Relaxed structures: Fd-3m MgAl2O4(111) on Pmc21 AlGaN2(100) [wurtzite (11-20)]

2 cells of MgAl2O4(111) on 2 of AlGaN2(100), with [1-10] along [010]; the film is strained by +3.1% and −4.7% in the plane and +0.4% along its normal. The learned potential PET-MAD placed the film on the substrate, for up to three pairs of terminations. DFT then relaxed up to 6 Å on each side of the interface, with the rest of the substrate held and the rest of the film rigid, and the same atoms of each slab alone.

The strained slab of Fd-3m MgAl2O4(111) alone (32 Al, 16 Mg and 64 O atoms), relaxed in r2SCAN+rVV10:
112
Lattice="0 5.4351 0 -10.1755 0 0 0 0 33.6" pbc="T T F"
O -7.574 5.107 7.216
Mg -9.204 4.595 8.036
Al -6.681 0.782 8.058
Mg -3.245 0.638 8.601
O -5.167 0.59 8.931
O -9.825 0.634 9.215
O -7.338 1.905 9.17
O -2.265 2.058 9.188
O -10.03 3.417 9.2
O -2.256 4.692 9.248
O -4.872 3.392 9.269
Al -0.657 2.06 10.064
Al -3.094 3.35 10.121
Al -5.698 2.081 10.229
Al -0.662 4.718 10.207
Al -8.369 0.91 10.36
Al -5.477 4.703 10.358
O -6.556 0.584 11.077
O -1.485 3.357 11.211
O -4.13 2.086 11.312
O -9.085 4.959 11.331
O -1.146 0.677 11.359
O -9.185 2.019 11.426
O -6.311 3.391 11.384
O -4.027 4.618 11.386
Mg -2.972 0.686 11.983
Mg -8.153 3.481 12.021
Al -9.871 0.692 12.581
Al -4.721 3.349 12.608
Mg -6.479 0.654 13.126
Mg -1.375 3.373 13.129
O -8.31 0.658 13.785
O -0.362 1.897 13.82
O -5.452 2.132 13.821
O -3.222 3.376 13.785
O -5.449 4.615 13.82
O -0.364 4.85 13.821
O -2.982 0.657 13.935
O -8.069 3.374 13.935
Al -1.316 0.656 14.916
Al -8.948 2.016 14.916
Al -3.858 2.016 14.915
Al -6.403 3.373 14.916
Al -8.946 4.733 14.915
Al -3.86 4.733 14.916
O -9.825 0.656 15.896
O -4.738 3.374 15.896
O -4.495 0.657 16.045
O -2.268 1.899 16.011
O -7.358 2.132 16.012
O -9.583 3.374 16.045
O -7.355 4.616 16.011
O -2.27 4.85 16.012
Mg -6.346 0.657 16.679
Mg -1.258 3.374 16.679
Al -3.011 0.657 17.253
Al -8.099 3.374 17.253
Mg -9.852 0.656 17.828
Mg -4.765 3.373 17.828
O -1.526 0.658 18.46
O -3.754 1.897 18.496
O -8.844 2.132 18.497
O -6.614 3.376 18.46
O -8.841 4.615 18.496
O -3.756 4.85 18.497
O -6.373 0.657 18.611
O -1.286 3.374 18.611
Al -4.707 0.656 19.592
Al -7.25 2.016 19.59
Al -2.164 2.016 19.591
Al -9.795 3.373 19.592
Al -7.252 4.733 19.591
Al -2.162 4.733 19.59
O -3.042 0.656 20.572
O -8.129 3.374 20.572
O -7.887 0.657 20.721
O -5.659 1.899 20.686
O -0.574 2.132 20.688
O -2.799 3.374 20.721
O -0.572 4.616 20.686
O -5.662 4.85 20.688
Mg -9.735 0.656 21.402
Mg -4.63 3.373 21.429
Al -6.374 0.658 21.91
Al -1.248 3.374 21.966
Mg -2.935 0.655 22.476
Mg -8.105 3.375 22.549
O -4.768 0.658 23.113
O -6.985 1.921 23.134
O -2.001 2.131 23.149
O -9.938 3.372 23.104
O -1.998 4.617 23.15
O -6.986 4.83 23.135
O -9.588 0.655 23.29
O -4.557 3.377 23.438
Al -5.489 1.964 24.22
Al -5.489 4.788 24.221
Al -2.718 3.374 24.266
Al -7.973 0.655 24.367
Al -0.213 2.015 24.398
Al -0.213 4.729 24.398
O -6.235 0.658 25.225
O -1.18 3.372 25.245
O -0.92 0.654 25.313
O -8.785 1.971 25.254
O -8.783 4.771 25.252
O -3.752 2.091 25.521
O -6.045 3.375 25.536
O -3.751 4.66 25.53
Mg -2.606 0.66 25.88
Mg -7.91 3.371 25.971
Al -4.522 3.374 26.344

The interface (56 Al, 24 Ga, 16 Mg, 48 N and 64 O atoms), relaxed in r2SCAN+rVV10:
208
Lattice="0 5.4351 0 -10.1755 0 0 0 0 50.4" pbc="T T F"
N -6.941 1.844 6.792
N -1.853 1.844 6.792
N -9.486 3.591 6.793
N -4.398 3.591 6.793
Al -5.182 1.993 7.004
Al -0.094 1.993 7.004
Al -7.726 3.441 7.008
Al -2.639 3.441 7.008
Ga -7.622 0.9 8.309
Ga -2.534 0.9 8.309
Ga -10.166 4.534 8.31
Ga -5.078 4.534 8.31
N -9.578 0.937 8.361
N -4.49 0.937 8.361
N -7.035 4.497 8.362
N -1.947 4.497 8.362
N -6.981 1.841 9.927
N -1.893 1.841 9.927
N -9.526 3.593 9.927
N -4.438 3.593 9.927
Al -10.173 1.819 9.951
Al -5.085 1.819 9.951
Al -7.63 3.615 9.952
Al -2.542 3.615 9.952
N -9.587 0.94 11.504
Ga -7.629 0.913 11.501
N -4.5 0.94 11.504
Ga -2.541 0.913 11.501
Ga -10.172 4.521 11.501
N -7.043 4.494 11.504
Ga -5.084 4.521 11.501
N -1.956 4.494 11.504
Al -5.088 1.816 13.069
Al 0 1.816 13.069
N -6.976 1.854 13.069
N -1.889 1.854 13.069
N -9.52 3.581 13.069
Al -7.632 3.619 13.069
N -4.433 3.581 13.069
Al -2.544 3.619 13.069
N -9.595 0.944 14.64
Ga -7.634 0.915 14.64
N -4.507 0.944 14.64
Ga -2.546 0.915 14.64
N -7.051 4.491 14.64
Ga -5.09 4.52 14.64
N -1.963 4.491 14.64
Ga -0.002 4.52 14.64
Al -5.088 1.816 16.211
Al 0 1.816 16.211
N -6.976 1.854 16.211
N -1.889 1.854 16.211
N -9.52 3.581 16.211
Al -7.632 3.619 16.211
N -4.433 3.581 16.211
Al -2.544 3.619 16.211
N -9.595 0.944 17.782
Ga -7.634 0.915 17.782
N -4.507 0.944 17.782
Ga -2.546 0.915 17.782
N -7.051 4.491 17.782
Ga -5.09 4.52 17.782
N -1.963 4.491 17.782
Ga -0.002 4.52 17.782
Al -5.067 1.826 19.333
N -6.967 1.857 19.322
Al -7.658 3.608 19.323
N -4.418 3.587 19.324
N -1.905 1.841 19.391
Al -0.024 1.803 19.381
N -9.54 3.578 19.388
Al -2.519 3.625 19.374
Ga -7.668 0.889 20.817
Ga -5.088 4.549 20.832
N -4.489 0.953 20.877
N -7.066 4.477 20.877
N -1.943 4.5 20.942
N -9.61 0.934 20.96
Ga -2.519 0.929 21.038
Ga -0.004 4.492 21.027
N -6.937 1.837 22.379
Al -5.035 1.873 22.437
Al -7.699 3.532 22.402
N -4.377 3.602 22.388
Al -0.03 1.766 22.624
Al -2.481 3.656 22.551
N -1.893 1.866 22.663
N -9.554 3.537 22.664
Ga -7.698 0.683 23.614
Ga -5.041 4.811 23.635
N -6.89 4.441 23.805
N -4.478 1.047 23.945
N -9.465 0.756 24.029
N -2.108 4.575 24.107
Ga -2.627 0.993 24.424
Ga -0.239 4.492 24.436
Al -6.961 3.901 25.511
Mg -3.445 3.71 25.695
Mg -8.913 1.167 25.994
O -2.669 2.057 26.123
O -7.698 2.566 26.334
O -5.405 3.798 26.312
O -0.097 3.755 26.311
O -0.454 0.95 26.514
O -7.759 5.115 26.495
O -5.289 1.033 26.622
O -2.779 4.995 26.794
Al -1.065 2.345 27.404
Al -3.611 0.982 27.474
Al -6.02 2.392 27.549
Al -8.686 3.812 27.535
Al -1.138 5.129 27.535
Al -6.055 5.194 27.632
O -6.951 3.774 28.441
O -1.955 1.114 28.511
O -9.546 2.521 28.515
O -4.466 2.325 28.596
O -1.563 3.7 28.624
O -9.597 4.999 28.608
O -6.745 1.105 28.715
O -4.558 5.247 28.721
Mg -3.423 3.8 29.244
Mg -8.591 1.053 29.301
Al -0.097 3.757 29.849
Al -5.172 1.083 29.895
Mg -1.828 1.075 30.436
Mg -6.893 3.784 30.418
O -3.653 1.07 31.064
O -5.88 2.309 31.099
O -0.795 2.544 31.099
O -8.74 3.788 31.064
O -0.792 5.027 31.099
O -5.883 5.262 31.099
O -8.5 1.069 31.214
O -3.412 3.786 31.214
Al -6.834 1.068 32.195
Al -9.376 2.428 32.193
Al -4.29 2.428 32.194
Al -1.746 3.785 32.195
Al -9.378 5.145 32.194
Al -4.289 5.145 32.193
O -5.168 1.068 33.175
O -0.08 3.786 33.175
O -10.014 1.069 33.324
O -7.786 2.311 33.289
O -2.701 2.544 33.291
O -4.926 3.786 33.324
O -2.698 5.028 33.289
O -7.789 5.262 33.291
Mg -1.688 1.069 33.957
Mg -6.776 3.786 33.957
Al -8.53 1.069 34.532
Al -3.442 3.786 34.532
Mg -5.195 1.068 35.107
Mg -0.108 3.785 35.107
O -7.045 1.07 35.739
O -1.957 3.788 35.739
O -9.272 2.309 35.774
O -4.187 2.544 35.775
O -4.184 5.027 35.774
O -9.275 5.262 35.775
O -1.716 1.069 35.889
O -6.804 3.786 35.889
Al -0.05 1.068 36.87
Al -7.682 2.428 36.87
Al -2.593 2.428 36.869
Al -5.138 3.785 36.87
Al -7.68 5.145 36.869
Al -2.595 5.145 36.87
O -8.56 1.068 37.85
O -3.472 3.786 37.85
O -3.23 1.069 37.999
O -1.002 2.311 37.965
O -6.093 2.544 37.966
O -8.318 3.786 37.999
O -6.09 5.028 37.965
O -1.005 5.262 37.966
Mg -5.061 1.068 38.707
Mg -10.165 3.785 38.681
Al -1.679 1.068 39.244
Al -6.805 3.787 39.189
Mg -8.536 1.069 39.828
Mg -3.366 3.784 39.755
O -0.193 1.067 40.383
O -2.428 2.311 40.428
O -7.417 2.525 40.414
O -5.198 3.787 40.392
O -7.415 5.051 40.412
O -2.431 5.26 40.427
O -10.019 3.784 40.568
O -4.987 1.072 40.716
Al -3.149 1.068 41.545
Al -5.92 2.483 41.5
Al -5.919 5.093 41.499
Al -8.404 3.784 41.646
Al -0.644 2.424 41.676
Al -0.644 5.144 41.676
O -1.61 1.067 42.523
O -9.214 2.466 42.531
O -6.666 3.788 42.504
O -9.215 5.101 42.532
O -1.351 3.784 42.591
O -6.476 1.07 42.814
O -4.182 2.355 42.809
O -4.183 5.221 42.799
Mg -8.341 1.065 43.25
Mg -3.036 3.79 43.159
Al -4.953 1.068 43.622
